Relaxed surfaces of Bi4Ta2O11 (P-1)

Miller indices refer to the conventional cell with roughly a = 6.6 Å, b = 7.7 Å, c = 9.9 Å, alpha = 78.9°, beta = 89.8°, gamma = 89.9°. A slab's termination, or an adsorbate's site, needn't be the most stable one. Unless it was free, the lattice is the bulk crystal's, which may come from another functional.

A (101) slab (16 Bi, 44 O and 8 Ta atoms), relaxed in r2SCAN:
68
Lattice="7.6668 0 0 1.8791 11.7504 0 0 0 26.4255" pbc="T T F"
O 7.035 3.882 7.439
O 2.691 3.534 7.587
Bi 4.625 2.499 8.046
Bi 0.894 2.562 8.119
Bi 6.767 5.302 9.023
Bi 2.902 5.649 9.016
O 1.214 7.204 9.025
O 4.458 7.248 8.97
O 4.888 4.195 9.299
O 3.334 1.492 9.414
O 6.269 1.566 9.432
O 0.772 4.016 9.667
O 6.687 8.673 9.873
O 8.728 10.499 10.22
Ta 4.797 8.547 10.281
Ta 8.585 8.546 10.294
O 4.637 10.488 10.255
O 0.96 0.935 10.797
O 2.853 8.495 10.83
Ta 6.69 0.531 10.907
Ta 2.867 0.53 10.967
O 2.877 5.357 11.163
O 4.806 0.314 11.481
O 6.75 5.087 11.611
O 5.144 7.692 11.901
O 8.228 7.752 11.938
Bi 0.908 3.623 11.993
Bi 4.782 3.636 12.032
O 2.952 2.225 12.145
O 6.667 2.222 12.214
Bi 2.884 6.736 12.759
O 4.463 11.427 12.889
O 8.903 11.461 12.91
Bi 6.71 6.55 13.123
Bi 6.668 10.298 13.302
O 1.248 5.421 13.537
O 4.475 5.387 13.515
Bi 2.827 10.112 13.666
O 4.832 2.876 14.212
O 0.88 2.872 14.28
Bi 2.925 1.474 14.432
Bi 6.717 1.462 14.393
O 5.151 9.096 14.487
O 8.234 9.156 14.525
O 4.749 0.011 14.814
O 6.693 4.784 14.945
O 2.834 11.491 15.263
Ta 0.966 4.568 15.459
Ta 4.809 4.567 15.518
O 2.872 4.163 15.628
O 2.858 8.353 15.596
Ta 4.793 8.303 16.131
Ta 8.582 8.302 16.144
O 4.65 6.349 16.206
O 1.074 6.36 16.171
O 6.692 8.175 16.552
O 3.06 1.082 16.759
O 5.23 3.532 16.994
O 8.165 3.606 17.012
O 6.612 0.903 17.127
O 4.497 9.644 17.4
Bi 2.809 11.199 17.409
Bi 6.611 11.546 17.403
O 8.921 9.6 17.455
Bi 2.938 2.536 18.307
Bi 6.874 2.599 18.379
O 1.141 1.564 18.839
O 4.464 1.216 18.987

A (001) slab (16 Bi, 44 O and 8 Ta atoms), relaxed in r2SCAN:
68
Lattice="6.6132 0 0 0.0172 7.6668 0 0 0 34.4287" pbc="T T F"
O 3.221 6.88 7.391
O 0.927 3.14 8.914
Bi 6.082 4.73 8.96
Bi 6.342 0.854 9.095
Ta 2.858 6.7 9.081
O 0.868 6.367 9.194
O 4.625 2.458 9.324
O 3.132 4.736 9.288
O 2.254 0.945 9.466
Ta 2.768 2.86 9.569
O 4.762 7.017 9.754
O 6.008 4.604 11.067
O 6.405 1.098 11.192
O 2.681 2.928 11.416
O 2.837 6.634 11.529
Bi 4.983 6.635 11.999
Bi 5.205 2.791 12.129
Bi 1.845 0.84 12.559
Bi 1.895 4.876 12.626
O 4.04 4.874 13.331
O 4.122 0.782 13.35
O 0.326 2.836 13.402
O 0.828 6.734 13.542
O 2.008 1.264 14.896
O 2.001 4.467 14.908
O 4.483 2.851 15.191
Ta 4.03 0.93 15.354
Ta 4.03 4.774 15.407
O 3.561 6.683 15.409
Bi 0.59 2.855 15.452
O 5.889 5.158 15.627
Bi 0.9 6.709 15.633
O 5.88 0.573 15.702
O 3.4 1.148 17.209
O 3.447 4.533 17.22
O 0.966 5.109 18.727
O 0.958 0.523 18.801
Bi 5.963 6.639 18.795
Ta 2.816 0.907 19.021
Bi 6.256 2.826 18.976
O 3.302 6.665 19.02
Ta 2.816 4.751 19.075
O 2.364 2.83 19.237
O 4.845 1.214 19.52
O 4.838 4.418 19.533
O 6.036 6.614 20.887
O 6.521 2.846 21.027
O 2.807 0.807 21.098
O 2.724 4.899 21.078
Bi 4.952 0.805 21.803
Bi 5.001 4.841 21.87
Bi 1.642 2.891 22.3
Bi 1.88 6.714 22.43
O 4.026 6.714 22.9
O 4.165 2.753 23.012
O 0.441 4.583 23.236
O 0.839 1.077 23.361
O 2.102 6.331 24.675
Ta 4.079 2.821 24.859
O 4.592 4.736 24.963
O 3.715 0.946 25.141
O 2.222 3.224 25.105
O 5.996 6.982 25.235
Bi 0.505 4.827 25.333
Ta 4.005 6.648 25.347
Bi 0.765 0.951 25.468
O 5.919 2.542 25.515
O 3.643 6.468 27.038

A (010) slab (16 Bi, 44 O and 8 Ta atoms), relaxed in r2SCAN:
68
Lattice="6.6132 0 0 -0.0777 9.9443 0 0 0 29.2161" pbc="T T F"
O 4.463 6.976 7.514
Bi 0.019 6.425 7.707
O 0.09 8.5 7.985
Bi 4.773 9.588 8.069
O 4.682 2.247 8.162
O 2.523 0.709 8.383
O 3.307 4.537 8.524
O 0.981 3.063 8.649
Ta 2.839 2.574 8.764
O 1.827 6.826 9.024
Ta 3.698 6.266 9.127
O 5.731 5.924 9.564
O 6.052 0.48 9.739
O 3.886 8.423 9.672
Bi 1.482 9.108 9.699
Bi 5.964 2.6 9.901
O 3.154 2.46 10.543
O 3.468 5.97 11.082
Bi 0.688 5.716 11.355
O 0.495 7.781 11.684
Bi 4.715 9.196 11.804
O 2.595 9.943 11.892
O 0.838 2.178 12.062
Ta 2.69 1.99 12.501
O 4.655 1.446 12.611
O 5.678 5.274 12.658
O 3.197 3.799 12.932
Ta 3.83 5.657 12.965
O 3.969 7.653 13.203
O 1.82 6.042 13.415
Bi 1.548 8.395 13.57
O 6.262 9.653 13.873
Bi 6.19 1.79 14.031
O 2.266 1.475 14.288
O 4.304 5.55 14.928
Bi 0.38 5.234 15.185
O 0.23 7.316 15.343
Bi 4.944 8.574 15.646
O 4.75 0.982 15.801
O 2.523 9.316 16.013
Ta 2.74 1.367 16.251
O 3.373 3.225 16.284
O 0.892 1.75 16.558
O 1.915 5.578 16.605
Ta 3.88 5.034 16.715
O 5.732 4.846 17.154
O 3.898 7.026 17.325
Bi 1.777 7.772 17.412
O 5.997 9.187 17.532
Bi 5.881 1.308 17.861
O 3.102 1.054 18.134
O 3.415 4.564 18.674
Bi 0.606 4.424 19.315
O 0.518 6.545 19.477
Bi 5.011 7.861 19.517
O 2.606 8.545 19.544
O 0.839 1.1 19.652
Ta 2.871 0.758 20.089
O 4.743 0.198 20.192
Ta 3.731 4.45 20.452
O 5.589 3.961 20.567
O 3.263 2.487 20.692
O 4.047 6.315 20.833
O 1.888 4.777 21.054
Bi 1.719 7.38 21.147
O 6.402 8.469 21.231
Bi 6.551 0.599 21.509
O 2.107 0.048 21.702

A (100) slab (16 Bi, 44 O and 8 Ta atoms), relaxed in r2SCAN:
68
Lattice="7.6668 0 0 1.8939 9.7626 0 0 0 29.5693" pbc="T T F"
Bi 4.758 6.474 7.853
O 4.845 8.483 7.991
O 0.955 1.043 8.499
Bi 0.926 3.112 8.745
O 3.208 6.22 9.186
O 6.348 6.228 9.166
Bi 2.877 0.1 9.597
Bi 7.011 0.176 9.816
O 7.032 2.584 9.992
O 2.436 2.818 10.073
O 3.04 8.891 10.52
O 8.618 7.077 10.646
O 6.447 8.743 10.816
Ta 2.854 6.654 11.037
Ta 6.731 6.734 10.96
O 4.767 6.757 11.412
O 6.942 4.888 11.624
O 4.786 2.975 11.693
O 2.591 4.94 11.712
O 6.721 0.878 11.824
O 2.927 0.995 12.041
Ta 2.889 2.993 12
Ta 6.707 3.037 11.995
O 0.938 2.77 12.54
O 2.589 7.392 12.907
Bi 6.645 9.604 12.913
O 6.982 7.297 12.959
Bi 2.937 9.715 13.121
O 6.356 3.049 13.883
O 3.172 3.218 13.934
Bi 4.835 6.694 14.123
O 4.826 8.777 14.055
Bi 8.63 6.845 14.432
O 8.619 8.911 14.497
O 1.001 1.051 15.072
Bi 0.99 3.117 15.138
Bi 4.785 3.268 15.447
O 4.794 1.185 15.515
O 6.448 6.744 15.635
O 3.264 6.912 15.686
Bi 6.683 0.246 16.448
O 2.638 2.665 16.61
Bi 2.975 0.357 16.656
O 7.031 2.57 16.663
O 8.682 7.191 17.03
O 6.693 8.967 17.528
Ta 2.913 6.925 17.575
Ta 6.731 6.969 17.569
O 2.899 9.084 17.745
O 7.029 5.022 17.858
O 2.678 5.074 17.946
O 4.834 6.987 17.876
O 4.853 3.204 18.158
Ta 6.766 3.308 18.533
Ta 2.889 3.228 18.609
O 3.173 1.219 18.754
O 1.002 2.885 18.923
O 6.58 1.071 19.049
O 7.184 7.144 19.496
O 2.588 7.378 19.577
Bi 0.715 0.023 19.753
Bi 4.849 0.099 19.972
O 3.272 3.734 20.403
O 6.412 3.742 20.383
Bi 8.694 6.849 20.825
O 8.665 8.918 21.071
O 4.775 1.478 21.578
Bi 4.862 3.487 21.716
